Relaxed structures from a DFT study of Si on N's site in AlN (P63mc)

They can include metastable forms and reference structures, such as a clean host or a free molecule. Learned potentials proposed many of the starting structures, and made any amorphous part.

A periodic cell (Al150N149Si, charge +1, net moment 2 μB), relaxed in HSE06:
300
Lattice="15.5237 0 0 -7.7618 13.4439 0 0 0 14.9044" pbc="T T T"
Al -0.003 1.79 -0.001
Al 9.316 1.79 -0.001
Al -1.556 4.479 0
Al 10.869 4.479 0
Al 3.103 12.553 0
Al 6.209 12.553 0
N 4.656 4.387 1.773
Al 4.656 6.245 1.794
N 3.057 7.2 1.808
N 6.255 7.2 1.809
N 0.001 1.795 1.897
N 3.101 1.773 1.886
N 6.212 1.773 1.885
N 9.312 1.795 1.897
N 12.418 1.795 1.895
N -1.551 4.481 1.898
N 1.563 4.485 1.896
N 7.75 4.485 1.896
N 10.863 4.481 1.898
N -3.106 7.17 1.894
N -0.003 7.17 1.896
N 9.315 7.17 1.896
N -4.657 9.856 1.896
N -1.554 9.856 1.896
N 1.547 9.865 1.89
N 4.656 9.857 1.896
N 7.765 9.865 1.89
N -6.208 12.543 1.89
N -3.106 12.538 1.894
N -0.003 12.543 1.889
N 3.104 12.551 1.897
N 6.208 12.551 1.897
Al 1.547 0.887 2.477
Al 4.656 0.884 2.476
Al 7.766 0.887 2.477
Al 10.867 0.901 2.482
Al 13.969 0.901 2.482
Al 0.002 3.586 2.484
Al 3.104 3.561 2.471
Al 6.209 3.561 2.471
Al 9.31 3.586 2.484
Al 12.418 3.585 2.482
Al -1.557 6.272 2.478
Al 1.551 6.278 2.476
Al 7.762 6.277 2.476
Al 10.869 6.272 2.478
Al -3.106 8.961 2.48
Al -0.003 8.965 2.479
Al 3.098 8.975 2.477
Al 6.214 8.975 2.477
Al 9.315 8.965 2.479
Al -4.659 11.648 2.479
Al -1.553 11.648 2.479
Al 1.55 11.659 2.477
Al 4.656 11.658 2.484
Al 7.763 11.659 2.477
Si 4.654 6.239 4.206
N 1.531 0.872 4.374
N 4.656 0.874 4.383
N 7.782 0.871 4.374
N 10.868 0.908 4.379
N 13.968 0.908 4.379
N 3.058 3.481 4.374
N 6.258 3.478 4.373
N 0.005 3.594 4.383
N 9.308 3.593 4.383
N 12.418 3.588 4.379
N -1.566 6.271 4.376
N 1.52 6.293 4.386
N 7.793 6.292 4.385
N 10.879 6.271 4.376
N -3.106 8.96 4.38
N -0.007 8.969 4.385
N 9.318 8.969 4.385
N 3.051 9.074 4.378
N 6.26 9.07 4.378
N -4.659 11.646 4.38
N -1.552 11.647 4.38
N 1.542 11.686 4.374
N 4.656 11.67 4.383
N 7.77 11.685 4.374
Al 3.074 1.718 4.972
Al 6.239 1.716 4.972
Al -0.002 1.796 4.963
Al 9.315 1.795 4.963
Al 12.418 1.799 4.966
Al 4.659 4.141 5.049
Al -1.554 4.48 4.965
Al 1.565 4.478 4.974
Al 7.749 4.477 4.974
Al 10.867 4.48 4.965
Al -3.106 7.171 4.968
Al -0.048 7.177 4.971
Al 9.361 7.177 4.971
Al -4.649 9.86 4.968
Al -1.562 9.86 4.968
Al 1.507 9.93 4.974
Al 4.656 9.885 4.975
Al 7.805 9.929 4.974
Al -6.207 12.546 4.969
Al -3.106 12.529 4.968
Al -0.004 12.546 4.97
Al 3.103 12.564 4.965
Al 6.21 12.564 4.965
Al 2.863 7.388 5.094
Al 6.451 7.385 5.095
N 0.001 1.794 6.862
N 3.101 1.779 6.871
N 6.211 1.779 6.871
N 9.311 1.793 6.862
N 12.418 1.796 6.864
N 4.657 4.435 6.91
N -1.553 4.484 6.863
N 1.559 4.485 6.875
N 7.754 4.484 6.875
N 10.866 4.483 6.863
N -3.106 7.171 6.864
N -0.005 7.172 6.869
N 3.071 7.201 6.932
N 6.24 7.2 6.931
N 9.317 7.171 6.869
N -4.656 9.857 6.865
N -1.555 9.858 6.865
N 1.546 9.869 6.874
N 4.656 9.864 6.879
N 7.766 9.869 6.873
N -6.208 12.545 6.867
N -3.106 12.54 6.865
N -0.004 12.545 6.867
N 3.101 12.553 6.864
N 6.211 12.553 6.864
Al -0.005 3.583 7.448
Al 9.318 3.583 7.448
Al 4.655 6.27 7.43
Al 1.545 0.89 7.457
Al 4.656 0.883 7.456
Al 7.768 0.889 7.457
Al 10.866 0.902 7.45
Al 13.97 0.902 7.45
Al 3.086 3.563 7.486
Al 6.226 3.563 7.486
Al 12.418 3.586 7.45
Al -1.56 6.272 7.455
Al 1.528 6.266 7.489
Al 7.784 6.266 7.489
Al 10.872 6.272 7.455
Al -3.106 8.962 7.454
Al -0.006 8.967 7.458
Al 3.1 9.001 7.501
Al 6.212 9.001 7.501
Al 9.318 8.966 7.457
Al -4.658 11.648 7.455
Al -1.554 11.648 7.455
Al 1.55 11.664 7.459
Al 4.656 11.668 7.452
Al 7.762 11.663 7.459
N 4.656 0.89 9.349
N 10.866 0.899 9.347
N 13.97 0.899 9.347
N -0.005 3.584 9.345
N 9.317 3.584 9.345
N 12.418 3.586 9.347
N -1.555 6.273 9.349
N 4.656 6.272 9.344
N 10.867 6.273 9.349
N -3.106 8.961 9.35
N 4.656 11.659 9.348
N 1.548 0.894 9.35
N 7.765 0.894 9.35
N 3.1 3.579 9.374
N 6.213 3.579 9.374
N 1.547 6.273 9.376
N 7.765 6.273 9.376
N -0.002 8.964 9.351
N 3.103 8.972 9.384
N 6.209 8.971 9.383
N 9.314 8.963 9.351
N -4.659 11.649 9.35
N -1.553 11.649 9.35
N 1.552 11.655 9.353
N 7.76 11.655 9.352
Al -0.004 1.792 9.935
Al 3.102 1.778 9.937
Al 6.21 1.778 9.937
Al 9.316 1.792 9.935
Al 12.418 1.795 9.934
Al -1.556 4.48 9.935
Al 1.54 4.474 9.941
Al 4.656 4.482 9.944
Al 7.773 4.474 9.941
Al 10.868 4.48 9.935
Al -3.106 7.17 9.937
Al -0.011 7.174 9.941
Al 3.107 7.169 9.946
Al 6.205 7.168 9.946
Al 9.323 7.174 9.941
Al -4.655 9.859 9.938
Al -1.556 9.859 9.938
Al 1.54 9.868 9.944
Al 4.656 9.878 9.95
Al 7.772 9.867 9.944
Al -6.209 12.547 9.938
Al -3.106 12.542 9.937
Al -0.002 12.547 9.938
Al 3.104 12.554 9.937
Al 6.209 12.554 9.937
N -0.002 1.792 11.832
N 3.103 1.779 11.827
N 6.209 1.779 11.827
N 9.314 1.792 11.832
N 12.418 1.793 11.832
N -1.555 4.481 11.832
N 1.541 4.476 11.828
N 7.771 4.476 11.828
N 10.867 4.481 11.832
N -3.106 7.17 11.833
N -0.009 7.174 11.832
N 9.321 7.174 11.832
N -4.656 9.858 11.833
N -1.555 9.858 11.833
N 1.542 9.864 11.834
N 4.656 9.872 11.835
N 7.77 9.864 11.834
N -6.209 12.545 11.832
N -3.106 12.542 11.832
N -0.002 12.545 11.832
N 3.103 12.55 11.834
N 6.209 12.55 11.834
N 4.656 4.485 11.86
N 3.11 7.166 11.861
N 6.202 7.166 11.862
Al 1.547 0.891 12.417
Al 4.656 0.887 12.416
Al 7.765 0.891 12.417
Al 10.867 0.898 12.42
Al 13.969 0.898 12.42
Al -0.009 3.58 12.421
Al 3.085 3.567 12.392
Al 6.227 3.567 12.392
Al 9.322 3.58 12.421
Al 12.418 3.584 12.419
Al -1.558 6.272 12.42
Al 1.532 6.265 12.398
Al 4.656 6.271 12.445
Al 7.78 6.265 12.399
Al 10.87 6.272 12.42
Al -3.106 8.962 12.42
Al -0.007 8.964 12.421
Al 3.1 8.983 12.4
Al 6.212 8.983 12.4
Al 9.319 8.964 12.421
Al -4.658 11.649 12.419
Al -1.554 11.649 12.419
Al 1.55 11.657 12.419
Al 4.656 11.663 12.424
Al 7.762 11.657 12.419
N 1.544 0.889 14.312
N 4.656 0.89 14.311
N 7.769 0.889 14.312
N 10.867 0.898 14.317
N 13.969 0.898 14.317
N -0.006 3.582 14.318
N 3.074 3.557 14.279
N 6.238 3.557 14.279
N 9.318 3.582 14.318
N 12.418 3.585 14.317
N -1.559 6.271 14.317
N 1.523 6.262 14.29
N 7.789 6.262 14.29
N 10.871 6.271 14.317
N -3.106 8.961 14.317
N -0.002 8.961 14.317
N 3.099 8.993 14.29
N 6.213 8.993 14.291
N 9.314 8.961 14.317
N -4.658 11.648 14.315
N -1.553 11.648 14.315
N 1.552 11.658 14.314
N 4.656 11.659 14.32
N 7.76 11.658 14.315
N 4.656 6.267 14.431
Al 4.656 4.369 14.799
Al 3.023 7.217 14.816
Al 6.29 7.217 14.816
Al 3.095 1.77 14.895
Al 6.217 1.77 14.895
Al 12.418 1.794 14.903
Al 1.545 4.474 14.895
Al 7.768 4.474 14.895
Al -3.106 7.17 14.902
Al -0.017 7.17 14.901
Al 9.329 7.17 14.901
Al -4.656 9.858 14.903
Al -1.556 9.858 14.903
Al 1.541 9.874 14.899
Al 4.656 9.871 14.897
Al 7.771 9.874 14.899
Al -6.21 12.545 14.899
Al -3.106 12.541 14.901
Al -0.002 12.545 14.899

A periodic cell (Al150N149Si, net moment 1 μB), relaxed in HSE06:
300
Lattice="15.5237 0 0 -7.7618 13.4439 0 0 0 14.9044" pbc="T T T"
Al -0.001 1.793 0.002
Al 3.103 1.791 0.003
Al 12.419 1.792 0.003
Al -1.552 4.481 0.003
Al 1.551 4.479 0.004
Al 0.002 7.17 0.001
Al 3.103 7.167 -0.001
Al -1.55 9.859 0
Al 1.554 9.858 0.003
Al 4.659 9.861 0
Al -6.209 12.549 0.003
Al 0.001 12.545 0
Al 3.106 12.545 0.001
Al 6.21 12.549 0.004
N 7.761 4.388 1.748
N 9.394 7.216 1.748
N 6.176 7.188 1.796
N -0.002 1.793 1.899
N 3.103 1.793 1.9
N 6.205 1.777 1.886
N 9.317 1.782 1.892
N 12.417 1.796 1.9
N -1.557 4.481 1.9
N 1.552 4.479 1.901
N 4.665 4.484 1.897
N 10.852 4.489 1.896
N -3.094 7.173 1.892
N 0.004 7.171 1.896
N 3.107 7.167 1.897
N 7.763 9.849 1.897
N -4.646 9.87 1.886
N -1.547 9.859 1.897
N 1.555 9.857 1.899
N 4.66 9.857 1.898
N -6.211 12.548 1.9
N -3.101 12.545 1.891
N 0.002 12.542 1.897
N 3.106 12.544 1.896
N 6.211 12.548 1.901
Al 7.806 6.247 2.027
Al 1.549 0.897 2.485
Al 4.654 0.89 2.478
Al 7.76 0.892 2.477
Al 10.868 0.892 2.479
Al 13.97 0.898 2.485
Al -0.003 3.585 2.485
Al 3.109 3.587 2.487
Al 6.219 3.575 2.469
Al 9.295 3.581 2.472
Al 12.407 3.591 2.486
Al -1.548 6.275 2.479
Al 1.553 6.272 2.48
Al 4.673 6.279 2.482
Al 10.861 6.292 2.473
Al 6.212 8.944 2.482
Al -3.101 8.966 2.478
Al 0.003 8.962 2.482
Al 3.108 8.96 2.482
Al 9.328 8.958 2.47
Al 1.554 11.649 2.482
Al 7.762 11.645 2.487
Al -4.654 11.656 2.478
Al -1.552 11.651 2.481
Al 4.658 11.65 2.48
Si 7.78 6.269 4.285
N 1.543 0.901 4.382
N 4.63 0.868 4.375
N 7.758 0.878 4.384
N 10.877 0.881 4.377
N 13.967 0.902 4.383
N 6.137 3.465 4.373
N 9.318 3.522 4.384
N -0.008 3.584 4.382
N 3.097 3.586 4.386
N 12.402 3.594 4.386
N -1.533 6.272 4.377
N 1.529 6.269 4.378
N 4.585 6.285 4.392
N 10.93 6.301 4.384
N -3.089 8.975 4.385
N 0.003 8.963 4.382
N 3.095 8.967 4.388
N 6.165 9.011 4.392
N 9.384 9.084 4.374
N 1.554 11.649 4.382
N -4.646 11.688 4.375
N -1.551 11.651 4.382
N 4.649 11.672 4.378
N 7.756 11.654 4.387
Al 6.172 1.716 4.973
Al 9.33 1.744 4.97
Al -0.006 1.795 4.967
Al 3.097 1.791 4.964
Al 12.415 1.798 4.964
Al -1.56 4.482 4.964
Al 1.544 4.479 4.966
Al 4.658 4.478 4.973
Al 10.84 4.498 4.971
Al -3.052 7.181 4.971
Al -0.002 7.172 4.97
Al 3.046 7.174 4.974
Al -4.609 9.929 4.973
Al -1.54 9.864 4.97
Al 1.547 9.862 4.971
Al 4.626 9.904 4.974
Al 7.766 9.855 4.974
Al -3.102 12.546 4.971
Al 0.002 12.535 4.969
Al 3.102 12.548 4.969
Al -6.212 12.553 4.964
Al 6.208 12.555 4.966
Al 7.693 4.177 5.083
Al 5.96 7.307 5.148
Al 9.549 7.379 5.085
N -0.004 1.794 6.866
N 3.102 1.79 6.865
N 6.2 1.774 6.874
N 9.316 1.778 6.87
N 12.415 1.793 6.864
N 7.752 4.41 6.948
N -1.555 4.484 6.864
N 1.546 4.482 6.866
N 4.655 4.481 6.88
N 10.857 4.487 6.875
N -3.09 7.176 6.871
N -0.001 7.173 6.867
N 3.087 7.172 6.875
N -4.645 9.876 6.875
N -1.547 9.862 6.867
N 1.55 9.86 6.869
N 4.647 9.872 6.875
N 7.761 9.86 6.88
N -3.102 12.546 6.869
N 0 12.542 6.867
N 3.101 12.547 6.867
N -6.209 12.551 6.865
N 6.205 12.552 6.866
N 6.138 7.21 6.991
N 9.374 7.215 6.952
Al 3.095 3.581 7.45
Al 12.418 3.585 7.446
Al 7.76 6.276 7.376
Al 7.76 11.661 7.45
Al 1.548 0.898 7.451
Al 4.647 0.888 7.46
Al 7.76 0.888 7.456
Al 10.87 0.891 7.456
Al 13.969 0.9 7.452
Al -0.005 3.585 7.452
Al 6.18 3.557 7.499
Al 9.329 3.563 7.487
Al -1.545 6.273 7.457
Al 1.54 6.271 7.46
Al 4.615 6.261 7.509
Al 10.895 6.272 7.488
Al -3.098 8.969 7.457
Al 0.001 8.963 7.456
Al 3.099 8.966 7.46
Al 6.199 9.004 7.508
Al 9.325 9.002 7.5
Al -4.655 11.664 7.46
Al -1.551 11.651 7.456
Al 1.552 11.651 7.456
Al 4.653 11.663 7.459
N 1.549 0.898 9.349
N 13.97 0.898 9.35
N -0.003 3.585 9.35
N 3.094 3.58 9.347
N 12.424 3.582 9.343
N 7.763 6.273 9.319
N 7.761 11.662 9.347
N 4.65 0.893 9.354
N 7.761 0.891 9.351
N 10.87 0.893 9.351
N 6.193 3.574 9.381
N 9.324 3.575 9.373
N -1.548 6.272 9.351
N 1.547 6.272 9.354
N 4.637 6.265 9.388
N 10.881 6.27 9.374
N -3.101 8.966 9.351
N 0.001 8.962 9.353
N 3.102 8.964 9.355
N 6.207 8.983 9.388
N 9.316 8.982 9.382
N -4.658 11.659 9.354
N -1.553 11.652 9.353
N 1.553 11.651 9.353
N 4.656 11.657 9.354
Al -0.002 1.793 9.937
Al 3.099 1.791 9.939
Al 6.206 1.778 9.942
Al 9.315 1.78 9.939
Al 12.42 1.792 9.937
Al -1.552 4.48 9.937
Al 1.547 4.479 9.939
Al 4.639 4.471 9.949
Al 7.761 4.485 9.919
Al 10.878 4.474 9.938
Al -3.093 7.175 9.94
Al -0.001 7.17 9.942
Al 3.091 7.174 9.95
Al 6.213 7.168 9.919
Al 9.311 7.169 9.918
Al -4.646 9.869 9.943
Al -1.549 9.86 9.94
Al 1.55 9.86 9.941
Al 4.646 9.868 9.949
Al 7.761 9.879 9.949
Al -3.104 12.547 9.941
Al 0 12.544 9.94
Al 3.104 12.548 9.942
Al -6.211 12.553 9.939
Al 6.208 12.553 9.939
N -0.001 1.793 11.835
N 3.102 1.791 11.836
N 6.208 1.777 11.83
N 9.315 1.778 11.828
N 12.42 1.791 11.834
N -1.552 4.481 11.834
N 1.549 4.48 11.837
N 4.643 4.474 11.831
N 7.762 4.479 11.829
N 10.879 4.474 11.822
N -3.091 7.176 11.828
N 0.001 7.171 11.837
N 3.094 7.175 11.838
N 6.211 7.169 11.83
N 9.316 7.171 11.829
N -4.644 9.867 11.83
N -1.548 9.86 11.835
N 1.551 9.859 11.837
N 4.647 9.865 11.838
N 7.761 9.874 11.831
N -3.103 12.547 11.835
N 0.001 12.543 11.835
N 3.105 12.546 11.837
N 6.208 12.55 11.837
N -6.21 12.55 11.836
Al 1.55 0.897 12.424
Al 4.653 0.893 12.422
Al 7.763 0.89 12.42
Al 10.869 0.893 12.422
Al 13.971 0.897 12.424
Al -0.002 3.584 12.424
Al 3.098 3.581 12.427
Al 6.197 3.573 12.388
Al 9.327 3.574 12.386
Al 12.423 3.582 12.424
Al -1.549 6.273 12.422
Al 1.549 6.272 12.426
Al 4.647 6.269 12.397
Al 7.763 6.273 12.407
Al 10.883 6.268 12.386
Al -3.099 8.965 12.42
Al 0.001 8.963 12.423
Al 3.101 8.964 12.427
Al 6.208 8.974 12.397
Al 9.318 8.979 12.388
Al -4.656 11.656 12.422
Al -1.551 11.651 12.422
Al 1.553 11.65 12.423
Al 4.657 11.654 12.426
Al 7.761 11.659 12.427
N 1.55 0.897 14.321
N 4.651 0.892 14.316
N 7.763 0.893 14.315
N 10.872 0.891 14.318
N 13.971 0.897 14.321
N -0.001 3.584 14.321
N 3.1 3.582 14.323
N 6.184 3.564 14.272
N 9.34 3.564 14.27
N 12.423 3.583 14.321
N -1.545 6.272 14.318
N 1.551 6.271 14.321
N 4.64 6.264 14.286
N 7.768 6.27 14.33
N 10.897 6.261 14.27
N -3.101 8.963 14.315
N 0.002 8.962 14.319
N 3.106 8.961 14.322
N 6.209 8.981 14.286
N 9.32 8.994 14.272
N 1.554 11.649 14.319
N -4.656 11.658 14.316
N -1.551 11.65 14.317
N 4.658 11.653 14.321
N 7.761 11.656 14.323
Al 7.762 4.415 14.797
Al 6.173 7.191 14.825
Al 9.371 7.202 14.797
Al 6.205 1.784 14.896
Al 9.319 1.786 14.899
Al 4.657 4.479 14.895
Al 10.866 4.481 14.892
Al -3.097 7.169 14.899
Al -4.652 9.866 14.896
Al 7.764 9.859 14.895
Al -3.103 12.546 14.902

A periodic cell (Al150N149Si, charge -1), relaxed in HSE06:
300
Lattice="15.5237 0 0 -7.7618 13.4439 0 0 0 14.9044" pbc="T T T"
Al 0 1.792 0.005
Al 3.104 1.793 0.006
Al 12.418 1.793 0.006
Al -1.553 4.481 0.006
Al 1.553 4.481 0.006
Al 0 7.17 0.001
Al -1.554 9.858 0.002
Al 1.553 9.858 0.002
Al -6.21 12.547 0.006
Al -3.105 12.547 0.001
Al 0 12.548 0.002
Al 3.104 12.547 0.001
Al 6.21 12.547 0.006
N 7.761 4.412 1.763
N 6.149 7.205 1.763
N 9.374 7.205 1.763
N 0 1.792 1.901
N 3.104 1.794 1.902
N 6.207 1.785 1.889
N 9.316 1.785 1.889
N 12.419 1.794 1.902
N -1.554 4.48 1.902
N 1.554 4.48 1.902
N 4.667 4.487 1.896
N 10.856 4.487 1.896
N -3.097 7.172 1.889
N 0 7.172 1.894
N 3.096 7.172 1.889
N 7.761 9.846 1.896
N -4.652 9.865 1.889
N -1.55 9.86 1.898
N 1.55 9.86 1.898
N 4.651 9.865 1.889
N -6.212 12.547 1.902
N -3.103 12.546 1.894
N 0 12.545 1.898
N 3.102 12.546 1.894
N 6.211 12.547 1.902
Al 7.762 6.274 2.146
Al 1.552 0.896 2.488
Al 4.658 0.895 2.482
Al 7.761 0.897 2.481
Al 10.865 0.895 2.482
Al 13.971 0.896 2.488
Al 0 3.585 2.488
Al 3.116 3.592 2.491
Al 6.229 3.589 2.485
Al 9.294 3.589 2.485
Al 12.407 3.592 2.492
Al -1.552 6.275 2.482
Al 1.551 6.275 2.482
Al 4.67 6.289 2.485
Al 10.853 6.289 2.485
Al 6.203 8.944 2.485
Al 9.32 8.944 2.485
Al -3.106 8.962 2.481
Al 0 8.962 2.483
Al 3.105 8.962 2.481
Al 7.761 11.638 2.492
Al -4.656 11.651 2.482
Al -1.553 11.651 2.483
Al 1.552 11.651 2.483
Al 4.655 11.651 2.482
N 1.549 0.898 4.385
N 4.637 0.869 4.378
N 7.761 0.871 4.387
N 10.886 0.869 4.378
N 13.974 0.898 4.385
N 6.164 3.471 4.383
N 9.359 3.471 4.383
N 0 3.581 4.385
N 3.108 3.587 4.389
N 12.415 3.587 4.389
N -1.519 6.27 4.378
N 1.518 6.27 4.378
N 4.536 6.291 4.383
Si 7.762 6.274 4.376
N 10.988 6.292 4.383
N -3.083 8.975 4.387
N 0 8.964 4.384
N 3.082 8.975 4.387
N 6.133 9.058 4.383
N 9.39 9.059 4.383
N 7.761 11.647 4.389
N -4.644 11.682 4.378
N -1.551 11.65 4.384
N 1.551 11.65 4.384
N 4.643 11.682 4.378
Al 6.182 1.726 4.976
Al 9.341 1.726 4.976
Al 0 1.792 4.968
Al 3.105 1.794 4.965
Al 12.418 1.794 4.965
Al -1.554 4.481 4.965
Al 1.553 4.481 4.965
Al 4.682 4.496 4.968
Al 10.84 4.496 4.968
Al -3.034 7.179 4.976
Al 0 7.173 4.972
Al 3.033 7.18 4.976
Al 7.762 9.829 4.968
Al -4.614 9.915 4.976
Al -1.542 9.865 4.972
Al 1.541 9.865 4.973
Al 4.613 9.915 4.976
Al -6.211 12.547 4.965
Al -3.103 12.546 4.972
Al 0 12.535 4.973
Al 3.102 12.546 4.972
Al 6.21 12.547 4.965
Al 7.762 4.199 5.082
Al 5.965 7.311 5.082
Al 9.559 7.311 5.082
N 0 1.792 6.868
N 3.103 1.789 6.867
N 6.2 1.765 6.878
N 9.323 1.765 6.878
N 12.419 1.789 6.867
N -1.549 4.482 6.867
N 1.549 4.482 6.867
N 4.658 4.482 6.878
N 10.865 4.482 6.878
N -3.076 7.176 6.878
N 0 7.174 6.871
N 3.076 7.176 6.878
N -4.638 9.881 6.878
N -1.546 9.862 6.871
N 1.546 9.862 6.871
N 4.637 9.881 6.878
N 7.761 9.857 6.878
N -3.101 12.545 6.871
N 0 12.54 6.871
N 3.101 12.545 6.871
N -6.207 12.55 6.867
N 6.207 12.55 6.867
N 7.761 4.376 6.971
N 6.118 7.223 6.971
N 9.405 7.223 6.972
Al 7.762 6.274 7.286
Al 3.102 3.583 7.445
Al 12.421 3.583 7.445
Al 7.761 11.654 7.445
Al 1.551 0.897 7.452
Al 4.649 0.887 7.461
Al 7.761 0.888 7.459
Al 10.874 0.887 7.461
Al 13.972 0.897 7.452
Al 0 3.584 7.452
Al 6.186 3.554 7.491
Al 9.337 3.554 7.491
Al -1.541 6.271 7.461
Al 1.54 6.271 7.461
Al 4.618 6.269 7.491
Al 10.905 6.269 7.491
Al -3.098 8.967 7.459
Al 0 8.963 7.459
Al 3.097 8.967 7.459
Al 6.194 8.998 7.491
Al 9.329 8.998 7.491
Al -4.654 11.663 7.461
Al -1.552 11.651 7.459
Al 1.551 11.651 7.459
Al 4.653 11.663 7.461
N 3.094 3.579 9.346
N 12.429 3.579 9.345
N 7.761 6.274 9.286
N 7.761 11.664 9.346
N 1.55 0.897 9.351
N 4.65 0.891 9.356
N 7.761 0.89 9.355
N 10.873 0.891 9.356
N 13.973 0.897 9.351
N 0 3.583 9.351
N 6.189 3.569 9.378
N 9.334 3.569 9.378
N -1.545 6.271 9.356
N 1.544 6.271 9.356
N 4.633 6.264 9.378
N 10.89 6.264 9.378
N -3.1 8.965 9.355
N 0 8.962 9.356
N 3.099 8.965 9.355
N 6.206 8.988 9.378
N 9.317 8.988 9.378
N -4.656 11.659 9.356
N -1.553 11.651 9.356
N 1.552 11.651 9.356
N 4.656 11.659 9.356
Al 0 1.792 9.938
Al 3.101 1.791 9.939
Al 6.206 1.78 9.943
Al 9.317 1.78 9.943
Al 12.422 1.791 9.939
Al -1.55 4.478 9.939
Al 1.549 4.478 9.939
Al 4.641 4.472 9.941
Al 7.761 4.49 9.89
Al 10.882 4.472 9.941
Al -3.093 7.173 9.943
Al 0 7.17 9.944
Al 3.092 7.173 9.943
Al 6.217 7.165 9.89
Al 9.306 7.165 9.89
Al -4.648 9.867 9.943
Al -1.551 9.86 9.942
Al 1.55 9.86 9.942
Al 4.648 9.867 9.943
Al 7.761 9.877 9.941
Al -3.105 12.548 9.944
Al 0 12.545 9.942
Al 3.104 12.548 9.944
Al -6.211 12.551 9.939
Al 6.21 12.551 9.939
N 0 1.792 11.837
N 3.102 1.791 11.837
N 6.208 1.778 11.832
N 9.315 1.778 11.832
N 12.421 1.791 11.837
N -1.551 4.48 11.837
N 1.55 4.48 11.837
N 4.643 4.473 11.825
N 7.761 4.479 11.807
N 10.88 4.473 11.825
N -3.092 7.176 11.832
N 0 7.171 11.839
N 3.091 7.176 11.832
N 6.207 7.171 11.807
N 9.316 7.171 11.807
N -4.646 9.867 11.832
N -1.55 9.861 11.837
N 1.549 9.861 11.837
N 4.645 9.867 11.832
N 7.761 9.875 11.825
N -3.104 12.547 11.839
N 0 12.544 11.837
N 3.104 12.547 11.839
N -6.21 12.55 11.837
N 6.209 12.55 11.837
Al 1.552 0.896 12.426
Al 4.655 0.895 12.424
Al 7.761 0.892 12.422
Al 10.868 0.895 12.424
Al 13.971 0.896 12.426
Al 0 3.584 12.426
Al 3.101 3.583 12.427
Al 6.202 3.579 12.384
Al 9.321 3.579 12.384
Al 12.422 3.583 12.427
Al -1.551 6.273 12.424
Al 1.55 6.273 12.424
Al 4.648 6.27 12.384
Al 7.761 6.274 12.384
Al 10.874 6.27 12.384
Al -3.102 8.964 12.422
Al 0 8.963 12.424
Al 3.101 8.964 12.422
Al 6.208 8.971 12.384
Al 9.315 8.971 12.384
Al -4.657 11.654 12.424
Al -1.552 11.651 12.424
Al 1.552 11.651 12.424
Al 4.657 11.654 12.424
Al 7.761 11.655 12.427
N 1.551 0.896 14.323
N 4.653 0.894 14.319
N 7.761 0.894 14.315
N 10.87 0.894 14.319
N 13.972 0.896 14.323
N 0 3.584 14.323
N 3.101 3.583 14.323
N 6.19 3.571 14.271
N 9.333 3.571 14.271
N 12.421 3.583 14.323
N -1.549 6.271 14.319
N 1.548 6.271 14.319
N 4.635 6.264 14.271
N 7.761 6.274 14.292
N 10.888 6.264 14.271
N -3.104 8.963 14.315
N 0 8.963 14.319
N 3.103 8.963 14.315
N 6.207 8.986 14.271
N 9.316 8.986 14.271
N -4.658 11.656 14.319
N -1.552 11.651 14.319
N 1.551 11.651 14.319
N 4.657 11.656 14.319
N 7.761 11.655 14.323
Al 7.761 4.441 14.814
Al 6.174 7.19 14.814
Al 9.348 7.19 14.813
Al 6.207 1.794 14.9
Al 9.316 1.794 14.9
Al 4.662 4.484 14.895
Al 10.861 4.484 14.895
Al -3.105 7.168 14.9
Al 3.105 7.168 14.9
Al -4.659 9.86 14.9
Al 4.659 9.86 14.9
Al 7.761 9.853 14.895
